Relaxed structures: I4/mcm V5Si3(101) on Pmmn Cu3Al(100)

1 cell of V5Si3(101) on 2 of Cu3Al(100), with [11-1] along [01-1]; the film is strained by −2.5% and −3.7% in the plane and +2.4% along its normal. The learned potential PET-MAD placed the film on the substrate, for up to three pairs of terminations. DFT then relaxed up to 6 Å on each side of the interface, with the rest of the substrate held and the rest of the film rigid, and the same atoms of each slab alone.

The interface (12 Al, 36 Cu, 18 Si and 30 V atoms), relaxed in r2SCAN+rVV10:
96
Lattice="4.4982 5.0961 0 -4.4982 5.0961 0 0 0 38.4" pbc="T T F"
Al -0.74 2.546 7.281
Al -0.741 7.642 7.281
Cu -2.994 3.82 7.373
Cu 1.505 3.82 7.373
Cu -0.745 5.094 7.373
Cu 3.753 5.094 7.373
Cu -2.99 6.368 7.373
Cu 1.508 6.368 7.373
Cu -1.522 3.812 9.445
Cu 2.976 3.812 9.445
Al -3.764 5.096 9.437
Al 0.734 5.096 9.437
Cu -1.52 6.379 9.447
Cu 2.978 6.379 9.447
Cu 0.72 2.546 9.45
Cu 0.72 7.642 9.45
Al -0.755 2.549 11.519
Cu -2.994 3.824 11.516
Cu 1.504 3.824 11.516
Cu -0.75 5.095 11.513
Cu 3.748 5.095 11.513
Cu -2.995 6.366 11.517
Cu 1.504 6.366 11.517
Al -0.755 7.645 11.519
Cu 0.72 2.552 13.609
Cu -1.532 3.803 13.601
Cu 2.961 3.823 13.604
Al -3.795 5.086 13.598
Al 0.724 5.087 13.605
Cu -1.531 6.361 13.586
Cu 2.976 6.379 13.608
Cu 0.729 7.631 13.591
Cu -2.971 3.825 15.646
Cu -3.008 6.367 15.632
Cu 1.51 6.373 15.65
Cu 1.517 3.791 15.71
Cu -0.764 5.084 15.659
Cu 3.702 5.088 15.716
Al -0.753 7.652 15.668
Al -0.714 2.551 15.822
Al 0.712 5.03 17.669
Al -3.788 5.108 17.661
Cu -1.617 6.413 17.693
Cu 0.723 7.723 17.711
Cu 2.841 6.344 17.798
Cu 2.962 3.799 17.915
Cu -1.559 3.898 17.856
Cu 0.521 2.536 18.508
V -0.03 6.449 19.686
Si -0.493 0.777 19.836
Si -2.054 7.639 19.859
V 2.283 7.601 19.94
V -2.616 5.291 19.995
V 1.816 4.899 20.206
Si -0.505 4.223 20.272
V 0.006 8.756 20.734
V 0.504 2.409 21.437
Si 0.993 6.844 21.908
V -1.36 6.301 22.005
V -1.968 3.545 22.125
Si 2.511 3.531 22.13
V 3.15 5.89 22.288
Si -3.517 5.393 22.533
V 0.463 4.659 22.854
V 0.005 8.534 23.564
Si -0.521 2.7 23.914
V 1.807 2.203 24.173
V -2.046 4.55 24.282
Si 2.471 4.551 24.278
V 1.81 6.903 24.404
Si -0.526 6.404 24.644
V 0.009 0.601 25.058
V 0.454 4.431 25.67
Si 0.99 8.805 26.049
V -1.345 8.309 26.292
V -2.006 5.574 26.43
Si 2.486 5.568 26.415
V -1.343 2.814 26.53
Si 0.985 2.339 26.829
V 0.448 6.688 27.145
V 0.004 0.351 27.817
Si -0.522 4.68 28.143
V 1.821 4.234 28.387
Si 2.479 6.614 28.54
V -2.048 6.561 28.609
V -2.691 3.82 28.708
Si -0.516 8.377 28.828
V -0.01 2.593 29.383
V 0.481 6.417 29.922
V 3.185 5.149 30.324
Si -3.491 5.706 30.411
V -1.307 4.751 30.631
V -1.837 7.583 30.728
Si -1.979 2.416 30.868
Si 1.049 4.249 30.956
V 0.382 8.578 31.216

The strained slab of I4/mcm V5Si3(101) alone (18 Si and 30 V atoms), relaxed in r2SCAN+rVV10:
48
Lattice="4.4982 5.0961 0 -4.4982 5.0961 0 0 0 25.6" pbc="T T F"
V 0.06 6.574 6.94
Si -0.526 0.776 7.186
Si -2.069 7.683 7.233
V 2.291 7.59 7.418
V -2.652 5.324 7.504
Si -0.493 4.349 7.725
V 1.839 4.964 7.786
V -0.015 8.78 8.207
V 0.491 2.411 8.779
Si 0.977 6.834 9.329
V -1.354 6.284 9.394
V -1.974 3.551 9.535
Si 2.499 3.482 9.583
V 3.135 5.865 9.731
Si -3.509 5.412 9.995
V 0.48 4.644 10.317
V 0.015 8.52 11.006
Si -0.525 2.674 11.319
V 1.8 2.198 11.63
V -2.037 4.529 11.727
Si 2.482 4.537 11.723
V 1.809 6.894 11.855
Si -0.528 6.391 12.082
V 0.015 0.589 12.5
V 0.46 4.419 13.111
Si 0.995 8.793 13.491
V -1.34 8.297 13.734
V -2.001 5.562 13.872
Si 2.491 5.557 13.856
V -1.337 2.802 13.972
Si 0.99 2.327 14.271
V 0.453 6.677 14.587
V 0.009 0.339 15.259
Si -0.517 4.669 15.584
V 1.827 4.223 15.829
Si 2.484 6.602 15.982
V -2.686 3.808 16.149
V -2.042 6.55 16.05
Si -0.51 8.365 16.269
V -0.005 2.581 16.825
V 0.486 6.406 17.363
V 3.19 5.137 17.766
Si -3.486 5.694 17.853
V -1.302 4.739 18.073
V -1.832 7.572 18.169
Si -1.974 2.404 18.309
Si 1.054 4.237 18.398
V 0.388 8.566 18.658

The interface (12 Al, 36 Cu, 18 Si and 30 V atoms), relaxed in r2SCAN+rVV10:
96
Lattice="4.4982 5.0961 0 -4.4982 5.0961 0 0 0 38.4" pbc="T T F"
Al -0.74 2.546 7.096
Al -0.741 7.642 7.096
Cu -2.994 3.82 7.189
Cu 1.505 3.82 7.189
Cu -0.745 5.094 7.188
Cu 3.753 5.094 7.188
Cu -2.99 6.368 7.188
Cu 1.508 6.368 7.188
Cu 0.72 2.546 9.265
Cu -1.522 3.812 9.26
Cu 2.976 3.812 9.26
Al -3.764 5.096 9.252
Al 0.734 5.096 9.252
Cu -1.52 6.379 9.262
Cu 2.978 6.379 9.262
Cu 0.72 7.642 9.265
Al -0.755 2.549 11.334
Cu -2.994 3.824 11.331
Cu 1.504 3.824 11.331
Cu -0.75 5.095 11.328
Cu 3.748 5.095 11.328
Cu -2.995 6.366 11.332
Cu 1.504 6.366 11.332
Al -0.755 7.645 11.334
Cu 0.738 2.544 13.416
Cu -1.532 3.82 13.405
Cu 2.953 3.804 13.414
Al -3.769 5.089 13.413
Al 0.725 5.092 13.435
Cu -1.537 6.377 13.415
Cu 2.954 6.377 13.409
Cu 0.732 7.636 13.428
Cu 3.725 5.092 15.427
Al -0.705 2.559 15.487
Cu -2.949 3.803 15.501
Cu -0.766 5.1 15.481
Cu -2.993 6.374 15.516
Cu 1.502 6.369 15.538
Al -0.722 7.663 15.523
Cu 1.496 3.81 15.551
Al -3.826 5.004 17.441
Cu -1.481 6.355 17.539
Cu 3.02 6.365 17.48
Cu -1.538 3.821 17.608
Cu 2.934 3.863 17.591
Al 0.718 5.107 17.587
Cu 0.751 7.623 17.772
Cu 0.723 2.557 18.229
Si -1.381 2.47 19.521
Si -2.713 5.918 19.529
V 3.992 5.301 19.727
V -1.075 7.657 19.675
Si 1.758 4.442 19.943
V -0.553 4.945 19.894
V 1.175 8.779 20.389
V 0.752 2.486 21.079
Si 0.238 6.847 21.562
V 2.576 6.295 21.656
Si -1.305 3.539 21.763
V -1.317 8.663 21.793
V -1.928 5.906 21.95
Si 0.232 0.356 22.224
V 0.733 4.678 22.539
V 1.19 8.555 23.209
Si 1.72 2.713 23.571
V -0.616 2.233 23.82
Si -1.277 4.568 23.938
V 3.239 4.575 23.933
V -0.613 6.921 24.064
Si 1.721 6.434 24.311
V -3.308 5.713 24.707
V 0.745 4.447 25.318
Si 0.21 8.821 25.698
V -1.954 3.242 25.959
Si -1.273 5.59 26.086
V 3.198 5.593 26.084
V -1.952 7.923 26.191
Si 0.214 2.36 26.479
V 0.75 6.729 26.825
V -3.313 5.45 27.437
Si 1.707 4.703 27.789
V -0.625 4.256 28.078
V -1.292 1.508 28.215
Si -1.289 6.613 28.22
V -0.626 8.911 28.31
Si -2.79 3.349 28.576
V 1.215 2.623 29.06
V 0.747 6.422 29.573
Si 0.153 0.55 29.871
V -1.995 5.252 30.072
V 2.47 4.754 30.307
V -1.361 2.49 30.382
Si -1.183 7.553 30.593
Si 0.13 4.348 30.831
V 0.912 8.697 30.97
V 1.09 2.182 31.39

The strained slab of I4/mcm V5Si3(101) alone (18 Si and 30 V atoms), relaxed in r2SCAN+rVV10:
48
Lattice="4.4982 5.0961 0 -4.4982 5.0961 0 0 0 25.6" pbc="T T F"
Si -2.652 5.872 6.728
Si -1.385 2.532 6.976
V 4.008 5.361 7.137
V -1.092 7.688 7.054
Si 1.791 4.43 7.449
V -0.575 4.937 7.408
V -3.31 3.775 7.894
V 0.75 2.393 8.318
Si 0.258 6.848 8.943
V 2.582 6.259 9.107
Si -1.258 3.48 9.198
V -1.272 8.646 9.202
V -1.894 5.85 9.297
Si 0.245 0.36 9.669
V 0.761 4.674 9.926
V 1.211 8.545 10.635
Si 1.724 2.671 10.924
V -0.605 2.215 11.254
Si -1.253 4.562 11.345
V 3.238 4.54 11.357
V -0.605 6.914 11.477
Si 1.731 6.416 11.723
V -3.287 5.697 12.119
V 0.767 4.431 12.73
Si 0.231 8.805 13.11
V -1.932 3.225 13.371
Si -1.251 5.574 13.498
V 3.22 5.576 13.496
V -1.931 7.907 13.603
Si 0.236 2.344 13.891
V 0.771 6.713 14.237
V -3.292 5.433 14.849
Si 1.728 4.686 15.201
V -0.604 4.239 15.49
V -1.27 1.491 15.627
Si -1.267 6.597 15.632
V -0.605 8.894 15.722
Si -2.768 3.333 15.988
V 1.236 2.607 16.472
V 0.768 6.406 16.985
Si 0.174 0.533 17.283
V -1.974 5.236 17.485
V 2.492 4.737 17.719
V -1.339 2.473 17.794
Si -1.161 7.537 18.005
Si 0.151 4.331 18.243
V 0.934 8.681 18.382
V 1.111 2.165 18.802

The interface (12 Al, 36 Cu, 18 Si and 30 V atoms), relaxed in r2SCAN+rVV10:
96
Lattice="4.4982 5.0961 0 -4.4982 5.0961 0 0 0 38.4" pbc="T T F"
Al -0.74 2.546 7.185
Al -0.741 7.642 7.185
Cu -2.994 3.82 7.278
Cu 1.505 3.82 7.278
Cu -0.745 5.094 7.277
Cu 3.753 5.094 7.277
Cu -2.99 6.368 7.277
Cu 1.508 6.368 7.277
Cu -1.522 3.812 9.35
Cu 2.976 3.812 9.35
Al -3.764 5.096 9.342
Al 0.734 5.096 9.342
Cu 0.72 2.546 9.355
Cu -1.52 6.379 9.352
Cu 2.978 6.379 9.352
Cu 0.72 7.642 9.355
Al -0.755 2.549 11.423
Cu -2.994 3.824 11.421
Cu 1.504 3.824 11.421
Cu -0.75 5.095 11.418
Cu 3.748 5.095 11.418
Cu -2.995 6.366 11.421
Cu 1.504 6.366 11.421
Al -0.755 7.645 11.423
Cu 0.772 2.562 13.489
Cu -1.548 3.812 13.502
Al -3.816 5.128 13.501
Al 0.765 5.086 13.503
Cu -1.553 6.386 13.488
Cu 2.937 6.36 13.501
Cu 0.702 7.61 13.497
Cu 2.975 3.814 13.559
Cu -0.683 5.167 15.44
Al -0.66 2.426 15.456
Cu -3.153 3.814 15.472
Cu -2.97 6.312 15.645
Cu 1.488 3.817 15.727
Cu 3.699 5.077 15.685
Cu 1.507 6.385 15.712
Al -0.78 7.651 15.674
Cu -1.544 3.794 17.096
Cu -1.464 6.247 17.649
Cu 0.633 2.531 17.798
Al -3.775 5.092 17.826
Cu 2.947 6.423 17.779
Cu 2.979 3.864 17.874
Al 0.685 5.037 17.931
Cu 0.666 7.608 17.873
V -1.759 3.897 19.337
V -2.1 7.372 19.721
Si 1.823 6.819 19.949
V -0.283 1.167 20.156
Si 0.424 3.503 20.174
V 0.204 8.694 20.176
V -0.34 5.832 20.472
V 2.379 4.678 21.045
Si -2.681 5.433 20.988
V -1.642 3.373 21.734
Si -1.175 7.734 22.052
V 0.984 2.204 22.407
Si 0.352 4.52 22.443
V 0.301 9.561 22.494
V 0.995 6.873 22.62
Si 3.327 6.368 22.852
V -1.672 5.66 23.287
V 2.367 4.373 23.848
Si -2.67 3.661 24.231
V -0.337 3.173 24.499
V 0.309 0.426 24.614
Si 0.358 5.507 24.619
V -0.332 7.851 24.731
Si 1.83 2.286 25.01
V 2.362 6.662 25.392
V -1.691 5.396 26.003
Si 3.334 4.666 26.375
V 1.003 4.177 26.634
V 0.336 1.44 26.753
Si 0.34 6.528 26.754
V 1.004 8.869 26.859
Si -1.167 3.309 27.176
V -1.698 7.645 27.47
V 2.351 6.404 28.165
Si -2.669 5.63 28.451
V -0.316 5.219 28.756
V 0.31 2.435 28.927
Si 0.332 7.591 28.882
V 4.152 4.807 28.983
Si 1.839 4.24 29.176
V -2.134 3.567 29.744
V -1.721 7.306 30.22
Si -1.124 1.54 30.696
V 1.043 6.142 30.671
V 0.49 3.381 31.043
V -3.38 5.734 30.957
Si 0.255 8.522 31.102
Si -1.047 5.196 31.323

The strained slab of I4/mcm V5Si3(101) alone (18 Si and 30 V atoms), relaxed in r2SCAN+rVV10:
48
Lattice="4.4982 5.0961 0 -4.4982 5.0961 0 0 0 25.6" pbc="T T F"
V -1.829 3.76 6.776
V -1.963 7.557 7.201
Si 1.764 6.706 7.368
Si 0.382 3.518 7.549
V -0.407 1.195 7.824
V 0.246 8.553 7.791
V -0.362 5.843 8.099
Si -2.713 5.448 8.255
V 2.348 4.609 8.573
V -1.683 3.385 9.134
Si -1.172 7.747 9.637
V 0.978 2.17 9.804
Si 0.328 4.462 9.949
V 0.333 9.589 9.951
V 0.988 6.821 10.089
Si 3.324 6.378 10.361
V -1.696 5.634 10.736
V 2.36 4.369 11.354
Si -2.676 3.634 11.693
V -0.347 3.16 12.005
V 0.307 0.404 12.096
Si 0.336 5.498 12.097
V -0.338 7.848 12.226
Si 1.823 2.271 12.488
V 2.356 6.647 12.87
V -1.697 5.381 13.481
Si 3.328 4.651 13.853
V 0.996 4.162 14.112
V 0.33 1.425 14.231
Si 0.334 6.513 14.232
V 0.997 8.854 14.337
Si -1.173 3.294 14.654
V -1.704 7.63 14.948
V 2.345 6.389 15.643
Si -2.675 5.615 15.929
V -0.323 5.204 16.234
V 0.304 2.42 16.405
Si 0.326 7.576 16.36
V 4.146 4.793 16.461
Si 1.832 4.225 16.654
V -2.14 3.552 17.221
V -1.728 7.292 17.698
V 1.036 6.127 18.149
Si -1.13 1.526 18.174
V -3.386 5.719 18.435
V 0.484 3.366 18.521
Si 0.248 8.507 18.58
Si -1.054 5.181 18.801
